Relaxed structures from a DFT study of these cases:
- tetrakis(ethylmethylamido)hafnium adsorbed on amorphous Ta2O5 with 4.7 OH per nm²
- the reaction O-H* + Hf(NEtMe)4 → O-Hf(NEtMe)3* + HNEtMe (Hf(NEtMe)4 = tetrakis(ethylmethylamido)hafnium) on amorphous Ta2O5 with 4.7 OH per nm²
- the reaction Hf(NEtMe)4 → Hf(NEtMe)3* + NEtMe* (Hf(NEtMe)4 = tetrakis(ethylmethylamido)hafnium) on amorphous Ta2O5 with 4.7 OH per nm²

They can include metastable forms and reference structures, such as a clean host or a free molecule. Learned potentials proposed many of the starting structures, and made any amorphous part.

A slab (C12H44HfN4O66Ta24), relaxed in r2SCAN+rVV10 with the first 49 atoms held:
151
Lattice="11.1278 0 0 -0.443 11.4116 0 0 0 35" pbc="T T F"
H 3.724 9.519 6
H 2.882 7.387 6.176
O 2.842 9.295 6.318
O 2.924 6.495 6.567
H 0.595 9.244 6.573
H 1.854 0.684 7.546
O 0.745 9.534 7.479
H 6.773 5.905 7.679
O 9.882 7.999 7.74
O 7.698 6.181 7.752
O 4.599 10.292 7.785
O 2.536 0.328 8.125
O 4.84 5.154 8.054
Ta 2.679 9.712 8.248
Ta 3.183 6.081 8.387
O 7.596 0.341 8.471
O 9.711 10.951 8.577
H 5.228 4.592 8.747
O 1.61 5.16 8.701
O 10.525 2.332 8.774
O 10.202 5.142 8.752
Ta 9.133 6.652 8.841
O 3.209 7.957 8.753
Ta 5.841 0.005 9.033
O 1.934 2.64 8.963
Ta 10.502 9.309 9.037
O 4.866 1.625 9.154
Ta 9.224 1.087 9.33
Ta 0.372 3.85 9.551
O 7.918 2.576 9.663
O 1.227 9.526 9.707
Ta 3.028 1.444 9.814
O 8.508 8.423 9.819
O 3.427 10.754 9.916
O -0.254 7.551 10.128
O 3.652 5.792 10.381
O 8.093 5.994 10.474
O 5.946 4.169 10.618
O 5.814 10.594 10.649
Ta 7.89 4.029 10.814
O 9.86 3.814 10.904
O 9.649 0.663 11.041
O 5.704 8.032 10.97
O 10.435 9.963 11.014
O 1.763 1.004 11.234
O 3.557 2.826 11.165
O 1.224 3.877 11.188
Ta 7.494 7.897 11.373
O 2.809 8.551 11.393
Ta 0.818 8.411 11.55
Ta 4.324 4.613 11.551
Ta 4.374 9.526 11.607
Ta -0.212 11.392 12.224
O 1.252 6.733 12.393
O 7.723 9.392 12.466
O 3.783 11.21 12.527
O -0.042 2.017 12.556
O 8.006 3.512 12.587
Ta 1.951 2.711 12.71
O 10.259 8.091 12.75
O 0.995 9.978 12.722
O 2.917 4.61 12.946
O 5.373 5.53 12.876
Ta 10.051 3.586 12.961
O 9.962 5.433 12.971
O 7.722 6.819 12.999
O 4.831 9.004 13.35
O 3.564 2.314 13.699
O 9.67 11.116 13.682
O 1.639 0.875 13.775
O 0.778 3.917 13.812
Ta 1.727 5.823 14.037
Ta 3.495 0.395 14.101
Ta 9.661 6.992 14.079
Ta 8.179 10.144 14.196
Ta 6.489 5.966 14.314
O 2.922 7.284 14.288
O 6.57 11.139 14.258
O 9.413 3.182 14.735
O 0.147 6.572 14.961
O 8.668 8.466 14.95
O 2.874 10.092 15.007
Ta 4.004 8.562 15.114
O 8.335 5.68 15.164
O 5.633 7.25 15.226
O 6.262 4.319 15.272
O 4.799 0.822 15.51
O 2.5 5.119 15.697
Ta 8.006 3.752 15.838
H 3.142 4.404 15.751
H -0.146 10.788 15.983
Ta 6.514 0.296 16.083
O 7.352 2.029 16.123
O 8.034 10.82 16.126
O 5.345 9.728 16.248
H 10.393 1.399 16.622
H 1.101 8.762 16.604
H 8.757 10.806 16.839
H 3.164 6.961 16.884
O 3.489 7.873 16.851
H 10.516 8.506 16.953
C 0.034 10.568 17.046
C 0.271 9.085 17.23
H 5.322 9.427 17.163
H 8.47 7.237 17.3
H 0.948 11.122 17.312
O 8.543 4.148 17.614
C 10.405 1.131 17.687
H 7.612 8.716 17.651
H 8.961 4.978 17.867
N 10.046 11.088 17.852
O 6.476 0.208 17.969
H 9.491 1.527 18.13
H 0.136 1.637 18.146
C 8 7.8 18.12
H 0.533 8.839 18.265
H 7.131 7.227 18.473
H 6.609 11.348 18.737
H 10.15 6.435 18.801
N 8.954 8.111 19.173
Hf 9.22 10.087 19.48
C 9.683 6.959 19.658
H 8.418 2.129 19.791
H 7.996 5.586 19.897
H 6.419 8.933 19.887
H 0.974 11.161 19.852
N 7.384 10.796 20.205
H 10.515 7.312 20.275
H 5.333 10.268 20.298
H 1.813 8.859 20.377
C 8.837 5.98 20.47
C 6.321 9.831 20.498
H 9.665 1.336 20.783
C 8.624 1.681 20.763
H 9.442 5.128 20.791
C 0.832 10.733 20.849
N 10.598 10.228 20.934
H 6.627 0.928 20.965
H 2.897 10.116 20.979
C 7.657 0.553 21.069
C 1.905 9.676 21.094
H 8.437 6.476 21.357
H 8.532 2.467 21.514
H 1.406 0.147 21.568
H 6.338 9.521 21.552
H 7.762 0.246 22.122
H 1.842 9.261 22.101
H 9.127 9.542 22.267
C 10.185 9.831 22.267
H 10.75 8.971 22.648
H 10.298 10.655 22.987

A slab (C12H44HfN4O66Ta24), relaxed in r2SCAN+rVV10 with the first 49 atoms held:
151
Lattice="11.1278 0 0 -0.443 11.4116 0 0 0 35" pbc="T T F"
H 3.724 9.519 6
H 2.882 7.387 6.176
O 2.842 9.295 6.318
O 2.924 6.495 6.567
H 0.595 9.244 6.573
H 1.854 0.684 7.546
O 0.745 9.534 7.479
H 6.773 5.905 7.679
O 9.882 7.999 7.74
O 7.698 6.181 7.752
O 4.599 10.292 7.785
O 2.536 0.328 8.125
O 4.84 5.154 8.054
Ta 2.679 9.712 8.248
Ta 3.183 6.081 8.387
O 7.596 0.341 8.471
O 9.711 10.951 8.577
H 5.228 4.592 8.747
O 1.61 5.16 8.701
O 10.525 2.332 8.774
O 10.202 5.142 8.752
Ta 9.133 6.652 8.841
O 3.209 7.957 8.753
Ta 5.841 0.005 9.033
O 1.934 2.64 8.963
Ta 10.502 9.309 9.037
O 4.866 1.625 9.154
Ta 9.224 1.087 9.33
Ta 0.372 3.85 9.551
O 7.918 2.576 9.663
O 1.227 9.526 9.707
Ta 3.028 1.444 9.814
O 8.508 8.423 9.819
O 3.427 10.754 9.916
O -0.254 7.551 10.128
O 3.652 5.792 10.381
O 8.093 5.994 10.474
O 5.946 4.169 10.618
O 5.814 10.594 10.649
Ta 7.89 4.029 10.814
O 9.86 3.814 10.904
O 9.649 0.663 11.041
O 5.704 8.032 10.97
O 10.435 9.963 11.014
O 1.763 1.004 11.234
O 3.557 2.826 11.165
O 1.224 3.877 11.188
Ta 7.494 7.897 11.373
O 2.809 8.551 11.393
Ta 4.324 4.603 11.551
Ta 0.806 8.424 11.555
Ta 4.371 9.525 11.594
Ta -0.205 11.409 12.208
O 7.714 9.415 12.447
O 1.237 6.788 12.458
O 3.757 11.206 12.5
O -0.054 2.036 12.564
O 7.983 3.481 12.575
Ta 1.934 2.727 12.716
O 10.201 8.089 12.717
O 0.995 9.986 12.719
O 2.904 4.604 12.949
O 5.374 5.456 12.921
Ta 9.983 3.563 13.011
O 9.92 5.408 13.014
O 7.678 6.823 13.008
O 4.844 9.034 13.341
O 3.562 2.293 13.663
O 9.716 11.115 13.69
O 1.62 0.878 13.767
O 0.772 3.919 13.859
Ta 1.708 5.787 14.046
Ta 3.469 0.388 14.069
Ta 9.627 7.013 14.083
Ta 8.201 10.175 14.137
O 6.705 11.325 14.19
Ta 6.482 5.939 14.35
O 3.01 7.204 14.269
O 9.343 3.163 14.756
O 0.106 6.606 14.939
O 8.642 8.506 14.951
O 2.9 10.085 15.004
Ta 3.999 8.543 15.082
O 8.321 5.738 15.206
O 5.641 7.251 15.263
O 4.826 0.825 15.436
O 6.345 4.338 15.379
O 2.326 5.258 15.798
Ta 6.55 0.403 15.999
Ta 8.101 3.859 16.037
O 5.441 9.728 16.103
O 8.018 10.812 16.13
O 7.406 2.063 16.194
H 2.766 5.899 16.377
H 6.143 9.137 16.405
H 10.612 4.552 16.5
O 3.385 7.864 16.821
H 10.617 8.559 16.892
H 8.396 10.378 16.899
O 9.822 4.413 17.039
H 8.111 8.458 17.35
H 5.968 6.037 17.453
H 0.423 7.208 17.505
H 5.677 3.488 17.642
H 3.507 8.289 17.67
H 1.049 5.167 17.846
C 10.814 7.959 17.792
O 6.361 0.201 17.926
N 7.678 3.991 18.152
N 9.602 7.336 18.294
H 5.471 10.839 18.277
C 6.208 4.089 18.388
H 4.611 5.527 18.437
C 5.701 5.516 18.375
C 8.467 8.242 18.373
H 0.157 8.619 18.534
H 9.231 2.585 18.573
H 1.492 3.642 18.586
H 9.517 10.146 18.619
H 7.595 1.917 18.67
C 1.215 4.68 18.808
C 8.203 2.799 18.877
Hf 9.398 5.422 18.94
H 7.642 7.723 18.876
C 8.74 9.554 19.111
H 6.104 6.077 19.221
H 7.835 10.166 19.159
H 2.093 5.17 19.258
H 5.985 3.624 19.352
N 0.059 4.797 19.681
H 8.193 2.976 19.959
H 9.081 9.366 20.13
H 1.31 2.428 20.511
N 8.412 5.648 20.736
H 10.7 2.302 20.801
H 6.738 4.42 20.874
H 9.856 7.186 20.915
C 0.341 4.315 21.025
C 0.489 2.798 21.127
H 1.266 4.79 21.394
C 7.364 5.03 21.524
C 9.027 6.746 21.478
H 10.661 4.634 21.686
H 8.3 7.548 21.681
H 6.703 5.809 21.939
H 0.689 2.502 22.16
H 8.489 3.338 22.286
H 9.44 6.422 22.442
C 7.868 4.151 22.669
H 7.029 3.712 23.212
H 8.464 4.717 23.386

A slab (C12H44HfN4O66Ta24), relaxed in r2SCAN+rVV10 with the first 49 atoms held:
151
Lattice="11.1278 0 0 -0.443 11.4116 0 0 0 35" pbc="T T F"
H 3.724 9.519 6
H 2.882 7.387 6.176
O 2.842 9.295 6.318
O 2.924 6.495 6.567
H 0.595 9.244 6.573
H 1.854 0.684 7.546
O 0.745 9.534 7.479
H 6.773 5.905 7.679
O 9.882 7.999 7.74
O 7.698 6.181 7.752
O 4.599 10.292 7.785
O 2.536 0.328 8.125
O 4.84 5.154 8.054
Ta 2.679 9.712 8.248
Ta 3.183 6.081 8.387
O 7.596 0.341 8.471
O 9.711 10.951 8.577
H 5.228 4.592 8.747
O 1.61 5.16 8.701
O 10.525 2.332 8.774
O 10.202 5.142 8.752
Ta 9.133 6.652 8.841
O 3.209 7.957 8.753
Ta 5.841 0.005 9.033
O 1.934 2.64 8.963
Ta 10.502 9.309 9.037
O 4.866 1.625 9.154
Ta 9.224 1.087 9.33
Ta 0.372 3.85 9.551
O 7.918 2.576 9.663
O 1.227 9.526 9.707
Ta 3.028 1.444 9.814
O 8.508 8.423 9.819
O 3.427 10.754 9.916
O -0.254 7.551 10.128
O 3.652 5.792 10.381
O 8.093 5.994 10.474
O 5.946 4.169 10.618
O 5.814 10.594 10.649
Ta 7.89 4.029 10.814
O 9.86 3.814 10.904
O 9.649 0.663 11.041
O 5.704 8.032 10.97
O 10.435 9.963 11.014
O 1.763 1.004 11.234
O 3.557 2.826 11.165
O 1.224 3.877 11.188
Ta 7.494 7.897 11.373
O 2.809 8.551 11.393
Ta 4.322 4.61 11.55
Ta 0.811 8.425 11.541
Ta 4.385 9.511 11.601
Ta -0.204 11.39 12.226
O 1.226 6.755 12.401
O 7.708 9.364 12.477
O 3.828 11.213 12.509
O -0.023 2.016 12.582
O 8.008 3.485 12.578
Ta 1.964 2.715 12.719
O 10.21 8.069 12.697
O 0.975 9.964 12.744
O 2.902 4.618 12.942
O 5.353 5.521 12.887
Ta 10.035 3.569 12.964
O 9.959 5.402 12.984
O 7.686 6.782 12.997
O 4.828 8.977 13.346
O 3.604 2.337 13.676
O 9.693 11.13 13.688
O 1.699 0.88 13.784
O 0.79 3.907 13.86
Ta 1.717 5.836 14.019
Ta 9.611 7.002 14.047
Ta 3.593 0.428 14.09
O 6.568 11.203 14.15
Ta 8.178 10.195 14.224
Ta 6.472 5.94 14.324
O 2.97 7.223 14.284
O 9.359 3.139 14.734
O 0.104 6.626 14.919
O 8.659 8.466 14.937
O 2.922 10.104 14.981
Ta 4.018 8.558 15.114
O 6.269 4.234 15.218
O 8.305 5.665 15.176
O 5.621 7.212 15.269
O 4.925 0.814 15.446
H 0.104 8.978 15.529
H 0.382 1.684 15.697
O 2.375 5.274 15.805
Ta 7.98 3.731 15.857
H 0.412 10.687 15.855
Ta 6.662 0.251 16.054
O 8.043 10.812 16.072
H 2.071 4.445 16.184
O 5.388 9.716 16.211
C 0.306 9.705 16.315
O 7.392 2.01 16.373
H 2.622 2.301 16.472
C 0.081 1.808 16.744
H 3.04 6.98 16.811
O 3.369 7.896 16.817
H 1.248 9.413 16.784
H 10.297 1.197 16.88
H 10.909 2.854 16.896
H 9.473 10.053 16.867
H 5.563 9.359 17.09
H 10.425 7.627 17.195
H 8.033 8.129 17.268
N 10.344 9.73 17.327
C 2.315 2.261 17.531
O 8.535 4.315 17.591
N 1.144 1.421 17.67
H 8.742 5.249 17.695
H 2.043 3.293 17.813
C 10.075 8.382 17.908
H 3.838 0.819 18.049
O 5.961 11.401 17.993
C 8.596 8.199 18.201
H 4.318 2.496 18.257
C 3.486 1.799 18.37
H 2.468 10.004 18.411
H 6.708 0.705 18.558
Hf -0.048 11.323 18.734
H 8.435 7.291 18.788
H 10.679 8.268 18.814
H 8.194 9.036 18.775
H 9.826 2.577 18.981
H 3.212 1.747 19.428
H 8.27 1.853 19.368
H 3.537 8.062 19.389
C 2.478 9.93 19.507
H 1.799 7.871 19.571
C 9.318 1.933 19.696
N 9.959 0.637 19.76
H 3.359 10.505 19.83
C 2.658 8.467 19.89
N 1.266 10.551 20.047
H 7.831 10.849 20.147
H 9.382 10.131 20.572
C 8.814 11.076 20.59
H 9.32 2.445 20.665
H 2.781 8.347 20.967
C 1.255 10.605 21.496
H 0.426 11.223 21.841
H 2.186 11.05 21.876
C 9.058 0.087 22.043
H 1.152 9.615 21.956
H 8.367 0.927 22.117
H 10.002 0.383 22.504
H 8.194 10.673 22.619

A slab (C12H44HfN4O66Ta24), relaxed in r2SCAN+rVV10 with the first 49 atoms held:
151
Lattice="11.1278 0 0 -0.443 11.4116 0 0 0 35" pbc="T T F"
H 3.724 9.519 6
H 2.882 7.387 6.176
O 2.842 9.295 6.318
O 2.924 6.495 6.567
H 0.595 9.244 6.573
H 1.854 0.684 7.546
O 0.745 9.534 7.479
H 6.773 5.905 7.679
O 9.882 7.999 7.74
O 7.698 6.181 7.752
O 4.599 10.292 7.785
O 2.536 0.328 8.125
O 4.84 5.154 8.054
Ta 2.679 9.712 8.248
Ta 3.183 6.081 8.387
O 7.596 0.341 8.471
O 9.711 10.951 8.577
H 5.228 4.592 8.747
O 1.61 5.16 8.701
O 10.525 2.332 8.774
O 10.202 5.142 8.752
Ta 9.133 6.652 8.841
O 3.209 7.957 8.753
Ta 5.841 0.005 9.033
O 1.934 2.64 8.963
Ta 10.502 9.309 9.037
O 4.866 1.625 9.154
Ta 9.224 1.087 9.33
Ta 0.372 3.85 9.551
O 7.918 2.576 9.663
O 1.227 9.526 9.707
Ta 3.028 1.444 9.814
O 8.508 8.423 9.819
O 3.427 10.754 9.916
O -0.254 7.551 10.128
O 3.652 5.792 10.381
O 8.093 5.994 10.474
O 5.946 4.169 10.618
O 5.814 10.594 10.649
Ta 7.89 4.029 10.814
O 9.86 3.814 10.904
O 9.649 0.663 11.041
O 5.704 8.032 10.97
O 10.435 9.963 11.014
O 1.763 1.004 11.234
O 3.557 2.826 11.165
O 1.224 3.877 11.188
Ta 7.494 7.897 11.373
O 2.809 8.551 11.393
Ta 4.325 4.611 11.55
Ta 0.808 8.432 11.547
Ta 4.379 9.511 11.606
Ta -0.209 11.395 12.228
O 1.211 6.768 12.412
O 7.707 9.415 12.448
O 3.821 11.212 12.505
O -0.033 2.02 12.572
O 8.008 3.501 12.583
Ta 1.961 2.713 12.72
O 10.186 8.092 12.734
O 0.979 9.97 12.74
O 2.914 4.617 12.947
O 5.364 5.53 12.879
Ta 10.049 3.578 12.969
O 9.948 5.421 12.997
O 7.686 6.823 13.006
O 4.819 8.959 13.339
O 9.652 11.123 13.647
O 3.595 2.327 13.672
O 1.681 0.881 13.771
O 0.786 3.924 13.841
Ta 1.763 5.855 14.018
Ta 3.564 0.414 14.082
Ta 9.646 6.99 14.086
Ta 8.19 10.096 14.192
Ta 6.479 5.948 14.321
O 3.048 7.189 14.254
O 6.508 10.912 14.457
O 9.373 3.105 14.731
O 0.139 6.642 14.923
O 8.624 8.464 14.997
O 2.958 10.092 14.97
Ta 4.055 8.553 15.147
O 6.249 4.253 15.217
O 8.31 5.643 15.158
O 5.663 7.238 15.279
O 4.933 0.829 15.403
Ta 7.959 3.693 15.824
O 2.343 5.276 15.827
H 9.352 0.432 16.007
O 8.363 11.051 16.052
Ta 6.511 0.205 16.248
O 7.328 1.97 16.27
H 1.877 4.573 16.285
O 5.329 9.665 16.427
H 2.902 6.94 16.721
O 3.293 7.834 16.753
H 3.235 0.545 17.015
H 5.349 9.248 17.351
H 4.796 2.481 17.542
O 8.508 4.198 17.569
H 3.213 10.343 17.59
H 6.853 7.456 17.655
H 8.733 5.109 17.784
C 3.253 11.402 17.841
H 7.9 11.057 17.963
N 5.071 0.444 18.078
O 6.968 11.278 18.083
H 7.677 8.915 18.198
C 4.975 1.885 18.448
H 4.754 6.847 18.508
C 7.004 8.121 18.517
H 3.077 0.176 18.721
H 7.093 2.372 18.671
N 5.713 8.645 18.987
H 4.082 2.001 19.076
C 6.16 2.433 19.223
H 2.976 8.464 19.212
H 7.509 7.547 19.306
C 4.891 7.499 19.38
H 5.982 3.485 19.456
H 8.681 1.104 19.741
Hf 5.705 10.626 19.68
C 3.542 7.885 19.943
H 5.446 6.911 20.13
H 6.285 1.918 20.182
H 2.96 6.992 20.174
H 2.599 10.416 20.361
H 9.882 0.072 20.539
C 8.869 0.494 20.623
N 7.429 10.864 20.773
H 3.649 8.46 20.865
H 2.878 0.545 21.217
C 2.949 10.982 21.221
N 4.393 11.143 21.205
H 7.153 8.118 21.361
H 8.88 1.172 21.492
H 8.769 9.867 22.029
C 7.697 10.117 21.996
C 6.897 8.833 22.144
H 5.821 9.018 22.104
H 2.604 10.439 22.11
H 6.322 0.793 22.211
C 5.256 0.583 22.318
H 4.735 1.554 22.251
H 7.518 10.759 22.877
H 7.115 8.37 23.108
C 4.569 11.408 23.707
H 5.046 10.431 23.805
H 3.507 11.293 23.927
H 5.433 0.658 24.467

A slab (C12H44HfN4O66Ta24), relaxed in r2SCAN+rVV10 with the first 49 atoms held:
151
Lattice="11.1278 0 0 -0.443 11.4116 0 0 0 35" pbc="T T F"
H 3.724 9.519 6
H 2.882 7.387 6.176
O 2.842 9.295 6.318
O 2.924 6.495 6.567
H 0.595 9.244 6.573
H 1.854 0.684 7.546
O 0.745 9.534 7.479
H 6.773 5.905 7.679
O 9.882 7.999 7.74
O 7.698 6.181 7.752
O 4.599 10.292 7.785
O 2.536 0.328 8.125
O 4.84 5.154 8.054
Ta 2.679 9.712 8.248
Ta 3.183 6.081 8.387
O 7.596 0.341 8.471
O 9.711 10.951 8.577
H 5.228 4.592 8.747
O 1.61 5.16 8.701
O 10.525 2.332 8.774
O 10.202 5.142 8.752
Ta 9.133 6.652 8.841
O 3.209 7.957 8.753
Ta 5.841 0.005 9.033
O 1.934 2.64 8.963
Ta 10.502 9.309 9.037
O 4.866 1.625 9.154
Ta 9.224 1.087 9.33
Ta 0.372 3.85 9.551
O 7.918 2.576 9.663
O 1.227 9.526 9.707
Ta 3.028 1.444 9.814
O 8.508 8.423 9.819
O 3.427 10.754 9.916
O -0.254 7.551 10.128
O 3.652 5.792 10.381
O 8.093 5.994 10.474
O 5.946 4.169 10.618
O 5.814 10.594 10.649
Ta 7.89 4.029 10.814
O 9.86 3.814 10.904
O 9.649 0.663 11.041
O 5.704 8.032 10.97
O 10.435 9.963 11.014
O 1.763 1.004 11.234
O 3.557 2.826 11.165
O 1.224 3.877 11.188
Ta 7.494 7.897 11.373
O 2.809 8.551 11.393
Ta 0.798 8.436 11.549
Ta 4.326 4.612 11.556
Ta 4.372 9.525 11.576
Ta -0.219 11.405 12.234
O 1.219 6.767 12.414
O 7.715 9.396 12.464
O 3.818 11.17 12.535
O -0.027 2.03 12.566
O 8.009 3.503 12.584
Ta 1.965 2.708 12.712
O 10.199 8.083 12.723
O 0.979 9.977 12.735
O 2.907 4.595 12.946
O 5.375 5.491 12.896
Ta 10.031 3.583 12.976
O 9.966 5.416 13.005
O 7.678 6.807 13.003
O 4.872 8.942 13.311
O 3.613 2.293 13.644
O 9.69 11.135 13.699
O 1.666 0.878 13.778
O 0.798 3.908 13.861
Ta 1.689 5.811 14.004
Ta 3.54 0.407 14.105
Ta 9.604 7.021 14.091
O 3.048 7.12 14.223
Ta 8.16 10.184 14.17
Ta 6.492 5.901 14.347
O 6.712 11.288 14.256
O 9.393 3.13 14.742
O 0.112 6.637 14.927
O 2.947 10.016 14.913
Ta 4.043 8.507 15.005
O 8.611 8.469 14.974
O 6.302 4.224 15.25
O 8.326 5.661 15.167
O 5.613 7.142 15.329
H 0.573 10.04 15.412
O 4.814 0.774 15.504
O 2.346 5.33 15.826
Ta 8.025 3.693 15.894
O 5.427 9.594 16.068
O 7.959 10.72 16.229
Ta 6.495 0.289 16.265
H 0.081 0.854 16.348
H 1.869 4.662 16.328
O 7.392 2.011 16.372
H 0.43 8.562 16.352
H 6.117 9.007 16.399
C 0.35 9.651 16.412
H 2.501 0.464 16.469
H 2.849 6.942 16.621
H 10.433 9.892 16.644
O 3.209 7.847 16.78
H 8.365 10.244 16.958
C 0.611 1.022 17.288
H 0.853 2.086 17.34
C 1.894 0.197 17.356
N 1.266 10.175 17.413
O 8.638 4.259 17.596
H 9.05 5.118 17.738
H 10.335 6.821 17.799
H 5.134 7.542 17.931
O 6.16 0.011 17.976
H 11.06 0.789 18.113
H 2.504 0.51 18.212
H 1.018 5.034 18.185
H 3.465 5.636 18.222
Hf 2.203 8.798 18.546
H 4.778 9.941 18.547
N 1.106 7.069 18.709
C 10.803 7.279 18.692
H 10.557 8.345 18.664
H 6.43 8.401 18.798
C 5.403 8.034 18.861
C 1.425 5.688 18.98
C 2.912 5.433 19.14
N 4.466 9.148 19.145
H 3.096 4.392 19.411
H 10.321 6.859 19.589
H 5.353 7.305 19.671
H 0.444 11.192 19.749
H 0.907 5.369 19.901
H 3.323 6.053 19.944
H 6.488 10.757 20.124
N 1.564 9.556 20.362
C 4.683 9.647 20.539
H 2.926 0.799 20.72
H 4.018 10.498 20.671
C 0.848 10.781 20.675
H 6.788 9.187 20.904
C 6.116 10.044 20.86
H 4.341 8.865 21.22
H 2.166 7.754 21.272
H -0.019 10.539 21.312
C 2.123 0.446 21.372
C 1.696 8.709 21.531
H 1.5 1.305 21.631
H 6.134 10.52 21.842
H 0.711 8.472 21.962
H 2.575 0.074 22.294
H 2.301 9.158 22.333

A slab (H12O66Ta24), relaxed in r2SCAN+rVV10 with the first 49 atoms held:
102
Lattice="11.1278 0 0 -0.443 11.4116 0 0 0 35" pbc="T T F"
H 3.724 9.519 6
H 2.882 7.387 6.176
O 2.842 9.295 6.318
O 2.924 6.495 6.567
H 0.595 9.244 6.573
H 1.854 0.684 7.546
O 0.745 9.534 7.479
H 6.773 5.905 7.679
O 9.882 7.999 7.74
O 7.698 6.181 7.752
O 4.599 10.292 7.785
O 2.536 0.328 8.125
O 4.84 5.154 8.054
Ta 2.679 9.712 8.248
Ta 3.183 6.081 8.387
O 7.596 0.341 8.471
O 9.711 10.951 8.577
H 5.228 4.592 8.747
O 1.61 5.16 8.701
O 10.525 2.332 8.774
O 10.202 5.142 8.752
Ta 9.133 6.652 8.841
O 3.209 7.957 8.753
Ta 5.841 0.005 9.033
O 1.934 2.64 8.963
Ta 10.502 9.309 9.037
O 4.866 1.625 9.154
Ta 9.224 1.087 9.33
Ta 0.372 3.85 9.551
O 7.918 2.576 9.663
O 1.227 9.526 9.707
Ta 3.028 1.444 9.814
O 8.508 8.423 9.819
O 3.427 10.754 9.916
O -0.254 7.551 10.128
O 3.652 5.792 10.381
O 8.093 5.994 10.474
O 5.946 4.169 10.618
O 5.814 10.594 10.649
Ta 7.89 4.029 10.814
O 9.86 3.814 10.904
O 9.649 0.663 11.041
O 5.704 8.032 10.97
O 10.435 9.963 11.014
O 1.763 1.004 11.234
O 3.557 2.826 11.165
O 1.224 3.877 11.188
Ta 7.494 7.897 11.373
O 2.809 8.551 11.393
Ta 4.321 4.612 11.556
Ta 0.808 8.414 11.559
Ta 4.372 9.521 11.597
Ta -0.208 11.399 12.215
O 1.235 6.791 12.464
O 7.697 9.41 12.465
O 3.757 11.197 12.508
O -0.041 2.027 12.558
O 8.008 3.504 12.584
Ta 1.959 2.707 12.713
O 10.183 8.094 12.708
O 0.991 9.979 12.725
O 5.37 5.506 12.893
Ta 10.034 3.585 12.966
O 2.913 4.59 12.956
O 9.968 5.424 12.998
O 7.686 6.818 12.999
O 4.851 9.026 13.339
O 3.578 2.269 13.666
O 9.701 11.105 13.692
O 1.624 0.868 13.77
O 0.784 3.907 13.844
Ta 3.466 0.362 14.082
Ta 1.697 5.775 14.068
Ta 9.634 7.019 14.082
O 3.042 7.157 14.238
Ta 8.191 10.163 14.156
O 6.712 11.327 14.246
Ta 6.484 5.94 14.333
O 9.383 3.164 14.742
O 0.117 6.661 14.939
O 8.638 8.489 14.967
O 2.891 10.047 14.984
Ta 3.994 8.506 15.072
O 8.331 5.676 15.155
O 6.287 4.288 15.281
O 5.649 7.234 15.273
O 4.811 0.771 15.473
O 2.299 5.261 15.803
Ta 8.026 3.757 15.881
Ta 6.518 0.336 16.07
O 5.436 9.688 16.1
O 8.002 10.759 16.17
O 7.35 2.034 16.271
H 2.707 5.876 16.43
H 6.123 9.081 16.401
O 3.366 7.856 16.804
H 8.406 10.316 16.919
O 8.589 4.241 17.614
H 3.378 8.326 17.638
H 9.215 4.933 17.839
O 6.357 0.134 17.972
H 5.583 10.783 18.448
